Relaxed point defects in AlTaO4 (Pbcn)

Each is one defect in a periodic cell, named by the atoms that it adds and removes. Nearby atoms may have rearranged, and its site needn't be the most stable one. Unless it was free, the lattice is the bulk crystal's, which may come from another functional.

One interstitial O atom (Al16O65Ta16, charge -2), loosely relaxed in r2SCAN:
97
Lattice="0 0 -9.5181 8.9454 0 -4.7591 0 -11.2861 0" pbc="T T T"
Al 8.897 -10.537 -13.096
Ta 8.877 -7.542 -13.053
O 7.733 -6.215 -12.269
O 7.703 -3.525 -12.301
O 7.933 -0.695 -12.325
O 7.953 -9.17 -12.242
O 5.556 -10.593 -11.506
O 5.706 -7.745 -11.509
O 5.665 -4.963 -11.531
O 5.48 -2.09 -11.51
Al 6.687 -6.356 -10.731
Al 2.302 -6.315 -10.702
Ta 8.931 -3.777 -10.698
Ta 4.46 -3.707 -10.743
Al 4.45 -0.632 -10.737
Ta 6.775 -9.369 -10.461
O 7.952 -10.826 -10.058
O 7.754 -7.652 -10.013
O 3.314 -10.602 -9.941
O 3.215 -7.71 -9.897
O 3.28 -4.96 -9.865
O 7.712 -4.982 -9.876
O 3.45 -2.079 -9.94
O 7.922 -2.15 -9.931
O 5.256 -9.142 -9.211
O 1.173 -6.287 -9.156
O 5.651 -6.283 -9.159
O 1.015 -0.667 -9.175
O 5.475 -0.61 -9.168
O 0.99 -9.173 -9.142
O 1.211 -3.536 -9.145
O 5.675 -3.526 -9.137
Al 8.893 -10.624 -8.428
Al 4.357 -10.527 -8.368
O 7.461 -9.335 -8.376
Ta 4.397 -7.527 -8.375
Ta 2.222 -1.898 -8.375
Ta 6.665 -1.898 -8.38
Ta 8.868 -7.687 -8.251
Al 2.2 -4.928 -8.32
Al 6.694 -4.931 -8.324
O 3.427 -9.158 -7.521
O 3.242 -6.282 -7.481
O 7.732 -6.311 -7.492
O 3.232 -3.534 -7.545
O 7.698 -3.536 -7.544
O 7.882 -0.661 -7.534
O 3.414 -0.65 -7.522
O 1.076 -10.664 -6.823
O 5.506 -10.628 -6.826
O 5.727 -7.767 -6.784
O 1.173 -5.017 -6.776
O 5.644 -4.995 -6.786
O 1.017 -2.16 -6.786
O 5.469 -2.108 -6.782
O 8.704 -8.944 -6.686
O 1.216 -7.774 -6.734
Ta 6.803 -9.363 -6.112
Ta 8.924 -3.766 -5.974
Ta 4.43 -3.745 -5.959
Al 0.045 -0.798 -6.035
Al 8.921 -0.759 -5.97
Al 4.484 -0.704 -5.973
Ta 2.236 -9.393 -5.944
Al 2.184 -6.412 -5.916
Al 6.661 -6.376 -5.935
O 3.458 -2.109 -5.168
O 7.919 -2.138 -5.183
O 7.86 -10.698 -5.126
O 3.451 -10.639 -5.135
O 3.227 -7.766 -5.141
O 3.238 -4.992 -5.148
O 7.714 -4.988 -5.142
O 7.626 -7.686 -5.018
O 1.046 -0.708 -4.466
O 1.005 -9.242 -4.367
O 5.531 -9.166 -4.438
O 1.153 -6.324 -4.37
O 5.625 -6.249 -4.403
O 1.215 -3.54 -4.387
O 5.673 -3.524 -4.386
O 5.519 -0.653 -4.419
Al 4.561 -10.512 -3.579
Al 2.205 -4.957 -3.589
Al 6.679 -4.902 -3.589
Ta 2.244 -1.879 -3.559
Ta 6.702 -1.9 -3.588
Ta 4.498 -7.581 -3.541
O 3.47 -9.183 -2.794
O 3.376 -6.212 -2.766
O 3.24 -3.524 -2.791
O 3.481 -0.649 -2.797
O 1.107 -10.852 -2.125
O 1.473 -7.594 -2.107
O 1.217 -4.977 -2.016
O 0.994 -2.156 -2.015
Ta 2.003 -9.35 -1.312

One interstitial O atom (Al16O65Ta16), loosely relaxed in r2SCAN:
97
Lattice="0 0 -9.5181 8.9454 0 -4.7591 0 -11.2861 0" pbc="T T T"
Al 6.718 -4.923 -13.086
Ta 6.73 -1.916 -13.06
O 7.968 -9.207 -12.301
O 7.782 -6.281 -12.26
O 7.73 -3.545 -12.277
O 7.941 -0.663 -12.263
O 5.786 -7.705 -11.66
O 5.546 -10.679 -11.514
O 5.678 -5.009 -11.534
O 5.492 -2.138 -11.497
Ta 6.785 -9.418 -10.751
Ta 2.281 -9.387 -10.673
Al 6.717 -6.386 -10.706
Ta 4.486 -3.769 -10.689
Ta 8.944 -3.752 -10.678
Al 4.489 -0.76 -10.695
O 8.003 -10.675 -9.916
O 7.709 -7.787 -9.894
O 3.143 -7.697 -9.855
O 3.259 -4.994 -9.87
O 7.755 -5.023 -9.876
O 3.451 -2.134 -9.904
O 7.952 -2.125 -9.89
O 3.472 -10.665 -9.836
O 5.19 -8.733 -9.693
O 1.161 -6.252 -9.151
O 1.06 -0.658 -9.153
O 1.024 -9.187 -9.125
O 5.656 -6.265 -9.15
O 5.709 -3.553 -9.122
O 1.215 -3.53 -9.115
O 5.484 -0.783 -9.125
O 5.901 -9.69 -8.849
Al 0.039 -10.573 -8.329
Ta 0.011 -7.535 -8.342
Ta 4.423 -7.465 -8.258
Al 2.208 -4.892 -8.32
Al 6.709 -4.933 -8.33
Ta 2.24 -1.925 -8.325
Ta 6.732 -1.933 -8.296
Al 4.453 -10.696 -8.243
O 3.553 -9.192 -7.552
O 7.999 -9.194 -7.491
O 7.755 -6.305 -7.502
O 3.24 -6.23 -7.492
O 7.731 -3.567 -7.523
O 3.25 -3.539 -7.513
O 7.929 -0.646 -7.502
O 3.431 -0.701 -7.439
O 1.1 -10.652 -6.792
O 1.244 -7.769 -6.767
O 5.713 -7.774 -6.779
O 1.188 -5.001 -6.758
O 5.67 -5.028 -6.779
O 5.522 -10.732 -6.685
O 5.501 -2.15 -6.717
O 1.023 -2.129 -6.741
Ta 2.265 -9.395 -5.933
Ta 6.718 -9.429 -5.943
Al 2.207 -6.377 -5.929
Al 6.723 -6.388 -5.95
Ta 4.484 -3.775 -5.935
Ta 8.941 -3.751 -5.94
Al 4.483 -0.784 -5.884
Al 0.042 -0.748 -5.944
O 3.262 -7.755 -5.183
O 3.442 -10.652 -5.098
O 7.924 -10.657 -5.114
O 7.718 -7.772 -5.141
O 3.27 -5.015 -5.115
O 7.753 -5.009 -5.126
O 3.476 -2.145 -5.117
O 7.942 -2.118 -5.148
O 1.048 -9.186 -4.376
O 5.492 -9.19 -4.384
O 1.194 -6.303 -4.383
O 5.671 -6.268 -4.428
O 1.231 -3.545 -4.354
O 5.71 -3.544 -4.367
O 1.079 -0.67 -4.384
O 5.518 -0.67 -4.347
Al 0.041 -10.575 -3.57
Ta 4.498 -7.526 -3.573
Al 2.242 -4.923 -3.561
Al 4.492 -10.557 -3.543
Ta 0.009 -7.564 -3.541
Ta 2.26 -1.918 -3.537
O 3.258 -3.552 -2.755
O 3.499 -9.169 -2.737
O 3.28 -6.297 -2.739
O 3.447 -0.65 -2.722
O 1.082 -10.642 -1.998
O 1.23 -7.762 -1.991
O 1.195 -5.002 -2.014
O 1.018 -2.123 -1.979
Al 2.216 -6.362 -1.188
Al 0.02 -0.737 -1.188

One interstitial O atom (Al16O65Ta16, charge +2), loosely relaxed in r2SCAN:
97
Lattice="0 0 -9.5181 8.9454 0 -4.7591 0 -11.2861 0" pbc="T T T"
O 7.979 -9.203 -12.406
O 7.754 -6.329 -12.269
O 7.708 -3.551 -12.283
O 7.906 -0.625 -12.304
O 5.508 -10.644 -11.502
O 5.716 -7.814 -11.477
O 5.668 -5.036 -11.53
O 5.493 -2.113 -11.485
Ta 6.839 -9.417 -10.936
Al 6.713 -6.4 -10.705
Ta 4.496 -3.75 -10.708
Ta 8.939 -3.751 -10.703
Al 4.485 -0.744 -10.677
O 7.966 -10.623 -9.949
O 3.292 -7.762 -9.887
O 7.767 -7.8 -9.928
O 3.284 -5.002 -9.881
O 7.753 -5.039 -9.881
O 3.465 -2.111 -9.895
O 7.915 -2.108 -9.915
O 3.474 -10.599 -9.843
O 1.036 -9.165 -9.164
O 1.223 -6.273 -9.185
O 1.048 -0.643 -9.209
O 5.675 -6.325 -9.149
O 1.207 -3.54 -9.149
O 5.701 -3.548 -9.128
O 5.482 -0.627 -9.093
O 5.734 -9.159 -9.023
Al 0.05 -10.585 -8.402
Ta 0.037 -7.503 -8.382
Ta 2.202 -1.939 -8.361
Ta 4.406 -7.455 -8.277
Al 2.222 -4.874 -8.345
Al 6.709 -4.926 -8.335
Ta 6.701 -1.91 -8.328
Al 4.331 -10.69 -8.218
O 6.652 -9.733 -8.053
O 7.992 -9.162 -7.598
O 7.917 -0.628 -7.551
O 3.504 -9.166 -7.55
O 7.764 -6.318 -7.515
O 3.267 -6.226 -7.491
O 3.241 -3.533 -7.533
O 7.71 -3.544 -7.532
O 3.348 -0.707 -7.436
O 1.059 -10.634 -6.819
O 1.24 -7.746 -6.781
O 1.185 -4.998 -6.792
O 5.676 -5.045 -6.78
O 0.98 -2.136 -6.782
O 5.689 -7.783 -6.735
O 5.472 -2.13 -6.739
O 5.346 -10.725 -6.619
Ta 2.229 -9.398 -5.962
Al 6.725 -6.398 -5.952
Al 2.242 -6.344 -5.961
Ta 4.489 -3.765 -5.971
Ta 8.925 -3.76 -5.968
Al 0.005 -0.761 -5.999
Al 8.918 -0.744 -5.985
Al 4.406 -0.808 -5.876
Ta 6.56 -9.42 -5.834
O 7.89 -10.632 -5.182
O 7.709 -7.806 -5.164
O 3.263 -7.742 -5.151
O 7.921 -2.116 -5.166
O 3.367 -10.647 -5.071
O 3.292 -5.001 -5.122
O 7.758 -5.035 -5.125
O 3.45 -2.165 -5.115
O 1.066 -0.678 -4.451
O 1.037 -9.156 -4.388
O 5.679 -6.327 -4.386
O 1.234 -6.218 -4.429
O 5.702 -3.555 -4.377
O 1.217 -3.527 -4.372
O 5.464 -9.216 -4.304
O 5.47 -0.671 -4.336
Al 0.107 -10.621 -3.658
Ta 0.07 -7.436 -3.66
Ta 4.431 -7.514 -3.564
Al 2.262 -4.865 -3.573
Al 6.709 -4.929 -3.569
Ta 6.705 -1.924 -3.571
Al 4.416 -10.591 -3.529
Ta 2.237 -1.915 -3.546
O 3.464 -9.162 -2.755
O 3.255 -3.525 -2.756
O 3.275 -6.273 -2.74
O 3.406 -0.643 -2.693
O 1.033 -10.625 -2.053
O 1.219 -7.765 -2.033
O 1.197 -5.003 -2.034
O 0.992 -2.118 -2.003
Ta 2.239 -9.405 -1.202
Al 2.247 -6.357 -1.204

One interstitial O atom (Al16O65Ta16, charge -1, atomic moments summing to 0.9 μB), loosely relaxed in r2SCAN:
97
Lattice="0 0 -9.5181 8.9454 0 -4.7591 0 -11.2861 0" pbc="T T T"
Al 8.928 -10.538 -13.128
Ta 8.906 -7.515 -13.069
O 7.941 -9.185 -12.275
O 7.704 -3.522 -12.305
O 7.92 -0.671 -12.332
O 7.751 -6.22 -12.235
O 5.526 -10.631 -11.561
O 5.711 -7.754 -11.543
O 5.667 -4.981 -11.534
O 5.473 -2.102 -11.526
Ta 6.725 -9.399 -10.672
Al 6.695 -6.373 -10.718
Al 2.302 -6.346 -10.715
Ta 8.923 -3.768 -10.716
Ta 4.466 -3.73 -10.74
Al 4.459 -0.698 -10.738
O 7.916 -10.756 -10.035
O 3.395 -10.618 -9.923
O 3.261 -7.741 -9.9
O 7.707 -7.731 -9.941
O 3.281 -4.982 -9.878
O 7.725 -4.993 -9.885
O 3.453 -2.099 -9.939
O 7.919 -2.139 -9.948
O 0.982 -9.154 -9.174
O 5.396 -9.164 -9.193
O 1.191 -6.295 -9.173
O 5.653 -6.287 -9.165
O 1.215 -3.54 -9.152
O 1.033 -0.646 -9.192
O 5.495 -0.632 -9.184
O 5.68 -3.54 -9.147
Al 8.919 -10.663 -8.432
Al 4.438 -10.546 -8.356
Ta 4.442 -7.538 -8.351
Ta 2.222 -1.902 -8.371
Ta 6.678 -1.914 -8.37
Ta 8.883 -7.618 -8.288
Al 2.218 -4.922 -8.332
Al 6.696 -4.921 -8.336
O 7.547 -9.494 -8.031
O 3.446 -9.172 -7.53
O 3.253 -6.294 -7.498
O 7.725 -6.263 -7.512
O 3.234 -3.535 -7.548
O 7.708 -3.538 -7.546
O 3.416 -0.654 -7.536
O 7.913 -0.726 -7.542
O 1.056 -10.657 -6.826
O 5.483 -10.655 -6.802
O 5.719 -7.752 -6.772
O 1.181 -5.015 -6.786
O 5.645 -4.993 -6.793
O 1.009 -2.142 -6.792
O 5.466 -2.119 -6.784
O 1.209 -7.769 -6.732
O 8.47 -8.607 -6.628
Ta 2.217 -9.395 -5.961
Ta 6.729 -9.371 -6.023
Ta 4.441 -3.75 -5.962
Ta 8.934 -3.757 -5.98
Al 0.014 -0.782 -6.033
Al 4.467 -0.724 -5.982
Al 8.93 -0.742 -5.978
Al 2.194 -6.397 -5.933
Al 6.677 -6.352 -5.944
O 7.872 -10.679 -5.153
O 3.237 -4.998 -5.15
O 3.452 -2.113 -5.176
O 7.927 -2.126 -5.18
O 3.415 -10.651 -5.142
O 3.224 -7.764 -5.147
O 7.728 -4.98 -5.134
O 7.561 -7.65 -4.919
O 1.039 -0.697 -4.464
O 0.966 -9.223 -4.378
O 5.479 -9.179 -4.424
O 1.16 -6.312 -4.366
O 5.613 -6.227 -4.409
O 1.209 -3.543 -4.391
O 5.676 -3.524 -4.39
O 5.497 -0.655 -4.423
Al 4.493 -10.544 -3.605
Ta 4.482 -7.548 -3.58
Al 2.211 -4.941 -3.587
Al 6.691 -4.901 -3.578
Ta 2.238 -1.911 -3.583
Ta 6.702 -1.9 -3.607
O 3.484 -9.196 -2.799
O 3.359 -6.222 -2.766
O 3.238 -3.53 -2.796
O 3.433 -0.649 -2.779
O 1.017 -10.679 -2.087
O 1.487 -7.674 -2.098
O 1.214 -4.992 -2.017
O 1.014 -2.123 -2.011
Ta 2.176 -9.363 -1.265

One interstitial O atom (Al16O65Ta16, charge +1, atomic moments summing to 0.9 μB), loosely relaxed in r2SCAN:
97
Lattice="0 0 -9.5181 8.9454 0 -4.7591 0 -11.2861 0" pbc="T T T"
Ta 6.734 -1.917 -13.058
O 7.982 -9.215 -12.367
O 7.777 -6.295 -12.273
O 7.72 -3.546 -12.277
O 7.946 -0.648 -12.278
O 5.771 -7.732 -11.633
O 5.548 -10.65 -11.501
O 5.674 -5.017 -11.538
O 5.495 -2.122 -11.486
Ta 6.874 -9.431 -10.85
Ta 2.271 -9.399 -10.694
Al 2.243 -6.362 -10.706
Al 6.712 -6.393 -10.716
Ta 4.489 -3.764 -10.699
Ta 8.933 -3.749 -10.668
Al 4.49 -0.747 -10.682
O 8.03 -10.671 -9.952
O 7.733 -7.803 -9.927
O 3.213 -7.718 -9.862
O 3.271 -4.995 -9.859
O 7.74 -5.035 -9.878
O 3.46 -2.121 -9.896
O 7.941 -2.117 -9.897
O 3.496 -10.622 -9.822
O 5.374 -8.776 -9.539
O 5.643 -6.297 -9.159
O 1.193 -6.249 -9.163
O 1.073 -0.657 -9.177
O 1.04 -9.175 -9.14
O 5.703 -3.553 -9.121
O 1.211 -3.529 -9.12
O 5.478 -0.725 -9.102
O 5.976 -9.756 -8.831
Al 0.078 -10.588 -8.362
Ta 0.036 -7.507 -8.369
Al 2.2 -4.871 -8.315
Al 6.698 -4.941 -8.333
Ta 2.236 -1.931 -8.325
Ta 6.73 -1.94 -8.292
Al 4.398 -10.706 -8.194
Ta 4.372 -7.419 -8.224
O 3.56 -9.173 -7.555
O 7.941 -9.212 -7.541
O 7.745 -6.311 -7.508
O 3.214 -6.197 -7.453
O 7.716 -3.564 -7.526
O 3.243 -3.533 -7.51
O 7.92 -0.649 -7.518
O 3.409 -0.705 -7.417
O 1.106 -10.642 -6.807
O 1.233 -7.764 -6.775
O 5.698 -7.789 -6.789
O 1.169 -4.997 -6.759
O 5.655 -5.043 -6.786
O 5.498 -10.726 -6.671
O 1.015 -2.134 -6.748
O 5.493 -2.149 -6.716
Al 6.715 -6.395 -5.955
Al 0.055 -0.759 -5.961
Ta 2.259 -9.392 -5.917
Ta 6.693 -9.431 -5.909
Al 2.183 -6.367 -5.913
Ta 4.48 -3.776 -5.926
Ta 8.936 -3.755 -5.943
Al 4.479 -0.792 -5.869
O 3.251 -7.751 -5.175
O 7.721 -7.778 -5.156
O 7.94 -2.118 -5.151
O 3.434 -10.65 -5.09
O 7.931 -10.658 -5.131
O 3.26 -5.009 -5.104
O 7.752 -5.019 -5.131
O 3.474 -2.149 -5.106
O 1.045 -9.187 -4.373
O 5.493 -9.197 -4.367
O 1.181 -6.298 -4.375
O 5.67 -6.284 -4.425
O 5.709 -3.547 -4.366
O 1.078 -0.666 -4.393
O 1.221 -3.54 -4.349
O 5.515 -0.664 -4.335
Al 0.04 -10.586 -3.585
Ta 4.485 -7.519 -3.561
Al 2.234 -4.91 -3.554
Al 6.715 -4.923 -3.572
Al 4.479 -10.563 -3.536
Ta 0.004 -7.559 -3.543
Ta 2.256 -1.91 -3.536
O 3.491 -9.167 -2.744
O 3.278 -6.288 -2.735
O 3.251 -3.545 -2.749
O 3.443 -0.64 -2.704
O 1.066 -10.641 -2.013
O 1.228 -7.766 -1.987
O 1.196 -5.006 -2.008
O 1.01 -2.124 -1.986
Al 0.011 -0.746 -1.199
